Relaxed structures: Au3Pt on amorphous SiO2

The learned potential PET-MAD made the oxide and the electrode by melting and quenching. DFT then relaxed the atoms toward forces of 0.1 eV/Å.

A periodic stack of oxide and electrode (Au56O68Pt18Si34), relaxed in r2SCAN:
176
Lattice="10.5 0 0 0 10.5 0 0 0 25.467" pbc="T T T"
Si 6.916 5.246 0.278
Si 4.167 6.359 0.395
O 9.299 3.006 0.452
O 3.316 5.011 0.759
O 5.679 6.077 0.842
Si 4.374 0.657 0.894
Si 0.676 7.527 0.899
O 9.556 7.687 0.933
O 5.716 10.21 0.86
O 8.31 10.371 0.938
O 0.97 5.939 0.995
O 1.248 3.255 1.229
O 3.703 7.661 1.202
O 3.086 10.242 1.215
O 8.098 5.399 1.378
Si 1.906 4.733 1.506
Si 10.262 2.757 1.73
O 4.476 1.809 2.038
Si 8.728 6.758 1.972
Si 2.986 8.847 2.009
O 1.423 8.388 2.076
O 10.127 1.196 2.253
Si 8.634 0.497 2.392
O 7.674 1.771 2.628
O 7.535 7.608 2.647
O 9.785 3.739 2.916
O 2.03 4.767 3.122
O 9.876 6.476 3.063
O 5.973 3.625 3.377
O 3.778 9.165 3.41
Si 4.788 2.448 3.51
O 8.295 9.924 3.583
O 3.808 6.663 3.846
Si 7.086 2.518 3.936
Si 7.65 8.469 4.012
O 3.412 2.843 4.256
Si 4.482 8.081 4.404
O 5.83 1.545 4.454
Si 9.775 3.737 4.537
Si 2.21 3.905 4.49
Si 10.005 6.701 4.649
O 6.082 8.402 4.577
O 8.354 2.953 4.87
O 0.793 3.185 4.89
O 1.072 7.114 4.944
O 8.792 7.77 4.985
Si 2.645 6.63 5.066
O 9.676 5.21 5.215
O 2.604 5.079 5.564
O 3.533 7.874 5.791
Au 10.438 10.163 6.991
Au 5.539 4.485 7.134
Au 2.962 9.736 7.447
Au 1.826 1.681 7.739
Pt 9.676 2.052 7.724
Au 6.92 6.756 7.84
Au 8.171 4.271 7.909
Au 5.737 9.296 7.9
Au 9.787 6.471 8.105
Pt 4.507 1.284 8.336
Au 7.329 0.989 8.391
Pt 8.457 8.962 8.42
Au 0.653 4.137 8.489
Pt 3.404 3.691 8.583
Au 2.407 6.229 8.627
Au 0.919 8.501 8.861
Pt 6.072 3.136 9.47
Pt 4.956 5.694 9.62
Au 3.926 8.284 9.721
Au 9.932 0.279 9.931
Au 2.262 0.062 10.213
Au 8.962 2.826 10.226
Pt 6.669 7.984 10.323
Au 7.541 5.294 10.615
Au 9.443 7.722 10.686
Au 5.488 10.484 10.671
Pt 3.853 2.145 10.858
Au 2.555 4.624 10.996
Au 10.279 4.992 11.283
Au 1.807 7.374 11.27
Au 0.788 2.244 11.665
Pt 6.961 2.075 11.779
Au 7.981 10.002 11.932
Au 5.322 4.268 12.056
Au 4.695 6.99 12.12
Au 0.33 9.859 12.376
Pt 7.581 7.138 12.677
Au 3.011 0.352 12.881
Pt 3 3.047 13.248
Au 10.325 7.07 13.184
Au 5.509 9.435 13.243
Au 7.994 4.17 13.347
Pt 2.611 5.664 13.492
Pt 0.306 4.095 13.825
Au 2.558 8.342 13.759
Au 5.441 1.603 13.967
Au 8.179 1.473 14.137
Au 0.434 1.353 14.346
Au 7.986 9.124 14.625
Au 5.681 6.936 14.675
Au 5.322 4.234 14.755
Au 8.368 6.243 15.11
Pt 0.253 9.123 15.057
Au 3.139 1.388 15.451
Pt 2.58 4.09 15.644
Pt 0.569 6.215 15.563
Au 4.201 9.319 15.672
Pt 3.254 6.675 15.891
Au 10.498 3.076 16.535
Au 6.348 0.41 16.72
Au 9.053 0.417 16.671
Au 7.787 2.901 16.852
Au 6.522 8.18 17.099
Au 1.188 0.353 17.15
Au 5.106 2.838 17.239
Au 6.548 5.404 17.154
Au 9.204 8.14 17.2
Au 1.387 8.142 17.475
Au 9.196 5.337 17.59
Pt 2.436 2.793 17.847
Au 3.821 0.283 17.983
Au 1.373 5.361 18.002
Au 4.044 5.234 18.103
Au 4.001 8.025 18.211
O 7.857 10.288 19.673
O 9.719 1.676 19.96
O 2.112 2.002 20.138
O 7.008 7.421 20.131
O 7.278 2.456 20.405
O 4.723 2.7 20.415
Si 8.26 1.171 20.515
Si 7.39 8.951 20.536
O 1.692 5.822 20.675
Si 0.567 2.044 20.764
O 6.165 4.904 20.834
Si 6.076 3.296 21.095
Si 3.384 2.272 21.189
O 0.404 3.553 21.396
Si 6.826 6.303 21.355
O 6.335 9.65 21.62
O 8.541 8.776 21.726
O 0.699 0.872 21.847
Si 1.627 4.559 21.775
O 3.465 7.431 21.848
Si 1.961 6.889 21.924
O 2.899 3.588 22.012
O 8.265 5.844 21.977
O 8.266 0.795 22.128
O 3.709 1.028 22.164
O 1.017 8.149 22.259
O 5.921 7.087 22.464
Si 7.664 9.848 22.623
O 5.907 3.019 22.705
O 1.685 5.653 23.002
Si 4.527 7.693 23.046
Si 0.626 0.664 23.427
O 8.287 3.058 23.5
Si 8.831 5.931 23.499
O 4.344 9.267 23.507
Si 3.612 0.228 23.575
O 9.509 7.346 23.717
Si 0.202 8.382 23.652
O 10.132 9.915 23.749
O 2.043 0.102 23.923
O 0.247 2.116 24.03
Si 6.794 2.812 24.043
O 9.92 4.797 23.983
O 7.333 9.476 24.153
O 4.134 6.741 24.294
Si 9.63 3.243 24.355
O 7.509 5.908 24.409
O 6.817 1.353 24.677
O 4.18 1.142 24.812
O 1.167 8.095 24.929
O 6.415 3.776 25.292
Si 7.042 10.456 25.421

A periodic stack of oxide and electrode (Au56O68Pt18Si34), relaxed in r2SCAN:
176
Lattice="10.5 0 0 0 10.5 0 0 0 27.2334" pbc="T T T"
O 6.866 7.464 0.069
O 5.311 5.3 0.335
Si 3.554 8.437 0.447
Si 5.229 3.753 0.799
O 9.426 3.915 0.838
O 6.758 3.244 0.922
Si 0.291 4.808 0.927
Si 5.886 6.641 1.042
O 7.205 9.932 1.123
O 1.643 3.953 1.204
O 4.637 7.625 1.336
O 2.841 9.526 1.389
Si 8.208 3.197 1.647
O 8.597 1.642 1.805
O 2.479 1.607 1.891
O 4.234 3.665 2.086
Si 2.673 3.18 2.182
O 0.062 5.837 2.154
Si 8.032 0.204 2.275
O 6.767 6.202 2.332
Si 2.603 0.128 2.526
O 9.276 9.752 2.636
O 7.956 3.926 3.081
O 1.269 10.232 3.324
O 7.07 0.451 3.545
O 3.815 0.196 3.599
Si 7.444 5.389 3.563
O 2.294 3.53 3.712
Si 10.352 6.329 3.674
Si 10.431 9.444 3.713
O 0.223 7.88 3.764
O 8.79 6.127 4.115
O 4.901 7.548 4.224
O 0.93 5.595 4.637
O 0.059 1.967 4.722
O 6.266 5.255 4.687
Si 2.158 4.593 4.916
Si 6.789 0.408 5.134
Si 4.977 6.151 5.116
Si 3.92 0.448 5.195
O 3.588 5.319 5.169
O 9.918 9.93 5.174
O 5.373 1.161 5.45
Si 5.21 8.447 5.592
O 6.572 9.337 5.55
Si 9.676 0.939 5.699
O 2.628 1.259 5.715
O 8.074 1.112 5.875
Si 1.255 2.098 5.888
O 3.991 9.477 5.904
O 1.692 3.637 6.168
O 5.266 7.056 6.484
O 0.205 1.339 6.947
Au 8.427 6.102 7.583
Au 0.461 5.154 8.124
Au 2.566 7.145 8.411
Au 10.394 7.97 8.595
Au 3.193 9.874 8.846
Au 0.558 0.103 9.153
Au 3.662 2.113 9.169
Au 4.133 4.886 9.197
Pt 7.681 8.022 9.34
Au 5.705 0.026 9.37
Au 8.334 0.243 9.403
Au 5.037 7.711 9.404
Au 6.226 2.756 9.545
Pt 6.776 5.427 9.645
Au 1.128 2.906 9.719
Au 8.892 3.08 9.675
Pt 9.364 5.808 10.212
Au 1.662 5.624 10.562
Au 1.83 8.468 10.786
Pt 9.571 8.824 11.095
Pt 2.321 0.799 11.192
Au 9.895 1.044 11.571
Au 6.639 9.145 11.635
Au 5.07 5.802 11.746
Au 3.188 3.672 11.759
Pt 6.997 1.309 11.925
Au 7.244 3.956 11.978
Au 10.299 3.917 12.054
Au 7.697 6.711 12.19
Au 3.878 9.356 12.566
Au 10.483 6.727 12.662
Au 4.296 1.526 12.932
Au 2.788 6.79 12.889
Au 1.04 9.398 13.217
Au 1.317 1.699 13.496
Au 8.787 9.053 13.654
Au 8.904 2.224 13.821
Au 5.498 7.553 13.952
Au 1.792 4.426 14.171
Pt 4.419 4.734 14.239
Au 6.278 10.266 14.162
Pt 6.288 2.544 14.387
Au 7.033 5.18 14.409
Au 9.715 4.934 14.655
Au 2.918 9.74 15.292
Au 0.153 7.391 15.416
Au 3.062 2.226 15.578
Au 2.941 6.69 15.672
Au 0.115 10.175 15.713
Au 0.233 2.555 15.869
Au 8.103 1.066 16.241
Pt 8.039 8.94 16.22
Pt 5.391 9.007 16.372
Pt 5.353 1.091 16.498
Pt 8.123 3.687 16.515
Pt 5.519 6.37 16.485
Pt 8.207 6.392 16.502
Au 5.287 3.733 16.653
Pt 1.768 8.23 17.563
Au 1.747 5.46 17.864
Pt 3.261 10.492 17.919
Au 1.802 2.708 18.137
Pt 9.683 8.008 18.098
Au 0.626 0.074 18.423
Pt 9.612 2.386 18.366
Au 9.674 5.089 18.403
Au 4.213 7.838 18.545
Au 6.993 7.836 18.687
Au 4.235 5.092 18.811
Au 6.947 5.077 18.779
Au 8.441 10.385 18.84
Au 6.988 2.337 18.851
Au 4.306 2.331 18.954
Au 5.744 10.304 18.98
O 0.118 7.675 20.243
O 0.982 2.273 20.907
O 0.533 5.052 21.088
O 1.753 10.029 21.261
Si 0.669 8.794 21.377
Si 10.48 6.52 21.46
Si 0.35 3.554 21.717
Si 1.614 1.075 21.848
O 9.291 3.275 21.905
O 9.787 9.445 21.911
O 8.989 6.391 22.081
O 0.96 7.498 22.388
O 2.94 1.813 22.458
O 6.721 3.134 22.505
O 3.818 7.133 22.559
O 8.361 0.895 22.7
O 6.62 7.531 22.712
Si 8.201 2.481 22.776
O 3.563 4.516 23.04
Si 9.669 0.04 23.084
O 0.533 0.913 23.061
O 1.141 3.61 23.144
Si 7.911 6.699 23.258
Si 2.688 3.174 23.363
Si 5.15 7.663 23.386
Si 3.529 5.986 23.74
O 7.292 5.372 23.913
O 4.956 9.169 23.921
Si 6.853 3.846 24.002
O 8.204 2.97 24.36
O 8.648 7.48 24.454
O 9.595 9.905 24.542
O 4.875 6.511 24.559
O 2.276 6.042 24.764
O 3.05 2.757 24.876
O 5.578 3.557 24.911
O 4.96 0.96 25.149
Si 9.595 8.482 25.285
Si 5.2 9.886 25.347
O 0.574 7.888 25.425
Si 4.521 2.464 25.47
O 6.726 9.633 25.809
Si 1.491 6.708 26.023
O 4.219 9.258 26.459
O 0.555 5.613 26.779
O 9.009 8.765 26.764
O 4.46 2.745 27.04
O 2.504 7.36 27.097
Si 7.442 8.955 27.09

A periodic stack of oxide and electrode (Au56O68Pt18Si34), relaxed in r2SCAN:
176
Lattice="10.5 0 0 0 10.5 0 0 0 28.0599" pbc="T T T"
O 4.718 2.503 0.109
O 7.628 9.333 0.832
Si 9.01 8.49 0.907
O 2.646 1.256 1.118
Si 6.147 9.903 1.061
O 10.012 9.568 1.53
Si 5.293 2.349 1.611
O 6.052 0.922 1.706
O 9.247 7.134 1.787
O 5.542 8.769 2.017
O 5.928 3.793 2.124
O 0.435 1.284 2.241
O 1.407 6.991 2.327
O 3.62 5.385 2.391
Si 2.001 1.633 2.589
Si 9.974 0.123 2.732
O 4.007 2.629 2.675
Si 10.382 6.605 2.842
Si 4.546 4.188 2.978
O 10.334 4.999 3.049
Si 2.768 6.587 3.131
O 8.515 0.718 3.204
O 1.605 3.076 3.296
O 3.784 7.788 3.487
Si 5.296 8.359 3.535
O 2.583 0.545 3.668
Si 0.276 3.743 3.985
O 0.076 9.91 4.048
O 9.402 2.917 4.242
O 6.323 7.29 4.253
O 10.039 7.26 4.276
O 5.509 9.714 4.406
O 4.753 4.487 4.525
Si 8.427 1.655 4.556
O 2.222 6.112 4.552
O 6.876 2.081 4.91
Si 2.861 0.545 5.272
O 3.99 1.744 5.4
O 0.833 4.135 5.473
Si 10.46 10.32 5.608
O 9.159 0.806 5.761
Si 5.546 1.965 5.908
Si 1.707 5.428 5.902
Si 6.675 7.131 5.863
Si 9.883 7.38 5.876
O 1.371 0.579 5.978
Si 5.236 9.72 6.02
O 3.599 9.774 6.024
Si 4.722 4.724 6.133
O 8.283 7.02 6.156
O 5.81 5.882 6.435
O 10.182 8.909 6.373
O 3.166 5.041 6.611
O 0.572 6.442 6.555
O 6.005 8.431 6.608
O 5.847 0.567 6.695
O 5.379 3.353 6.739
Au 3.494 0.848 9.294
Au 2.011 3.413 9.417
Au 9.882 3.397 9.352
Au 0.861 0.841 9.465
Au 3.321 5.919 9.526
Au 8.512 5.904 9.507
Au 0.859 8.578 9.544
Au 4.654 3.298 9.629
Pt 0.655 5.894 9.632
Au 8.725 8.644 9.599
Au 6.118 0.717 9.675
Au 6.102 8.439 9.71
Au 3.485 8.657 9.658
Au 8.737 0.895 9.777
Pt 7.279 3.343 9.832
Pt 5.928 5.739 9.844
Au 2.566 0.463 11.934
Au 9.556 4.638 11.88
Au 10.033 7.331 11.911
Pt 10.399 9.996 11.879
Au 1.926 5.662 11.995
Pt 4.522 6.669 12.017
Au 7.27 6.884 12.017
Au 7.657 9.767 11.971
Au 0.254 2.165 12.124
Au 2.97 3.145 12.15
Au 5.807 4.221 12.14
Au 5.292 1.506 12.248
Au 7.958 2.303 12.281
Au 2.222 8.36 12.324
Au 4.939 9.331 12.272
Au 0.899 4.161 14.076
Au 3.626 5.017 14.201
Pt 8.975 6.03 14.155
Au 1.036 0.037 14.337
Au 7.169 0.529 14.327
Au 9.35 8.889 14.345
Au 3.449 1.485 14.365
Pt 6.262 5.687 14.365
Pt 6.666 8.304 14.358
Au 1.095 7.02 14.5
Au 3.954 7.827 14.526
Au 9.436 2.201 14.627
Pt 5.823 2.953 14.636
Pt 7.836 4.214 15.89
Au 4.947 10.156 15.904
Au 1.476 2.371 16.177
Pt 7.751 6.86 16.446
Au 10.378 5.134 16.452
Pt 7.677 9.5 16.646
Pt 10.088 0.04 16.704
Au 2.566 4.794 16.705
Pt 5.261 4.848 16.673
Pt 7.006 1.783 16.776
Au 2.454 7.583 16.829
Au 2.353 10.337 16.828
Au 4.279 2.249 16.855
Pt 5.268 7.636 16.998
Au 10.24 7.888 16.987
Pt 9.494 2.672 17.267
Au 5.896 9.832 18.629
Pt 8.323 0.672 18.746
Au 0.853 1.292 18.832
Au 9.021 6.042 18.778
Au 6.436 6.063 18.949
Au 1.145 6.147 18.98
Au 3.783 6.133 18.971
Au 3.437 8.877 19.009
Au 7.705 3.524 19.271
Au 5.048 3.649 19.252
Au 3.561 1.097 19.374
Au 2.427 3.627 19.475
Au 10.316 3.749 19.695
Au 6.183 1.421 20.261
O 8.941 9.777 20.601
O 1.313 8.985 21.275
O 6.847 8.233 21.442
Si 10.363 9.663 21.528
O 0.182 0.721 21.777
O 4.113 8.774 21.851
Si 8.018 9.26 21.915
O 2.517 6.764 21.971
O 5.094 6.322 22.183
Si 2.533 8.368 22.169
Si 5.466 7.91 22.27
O 9.466 8.827 22.642
O 0.827 3.089 22.661
Si 3.643 5.954 22.832
O 3.125 4.433 22.863
O 7.304 10.212 23.046
Si 0.344 1.611 23.09
Si 1.693 4.117 23.568
O 2.257 8.669 23.747
O 5.812 8.271 23.813
O 0.844 5.467 23.913
O 9.532 1.535 24.097
O 1.295 0.865 24.216
O 3.689 6.574 24.343
Si 6.645 9.534 24.399
O 1.998 3.408 24.978
Si 2.863 7.815 25.01
O 9.75 7.156 25.177
O 5.605 10.478 25.209
Si 0.02 0.887 25.274
Si 0.496 6.129 25.372
O 7.794 8.968 25.385
O 10.17 9.905 25.786
O 1.702 7.098 25.882
Si 9.266 8.541 25.902
O 3.713 8.789 25.968
O 0.211 2.04 26.41
Si 1.145 3.394 26.353
O 0.348 4.833 26.392
Si 4.502 10.144 26.377
O 3.429 0.846 26.638
O 9.317 8.104 27.446
O 2.26 3.191 27.497
O 5.323 9.903 27.742
Si 3.228 1.935 27.838
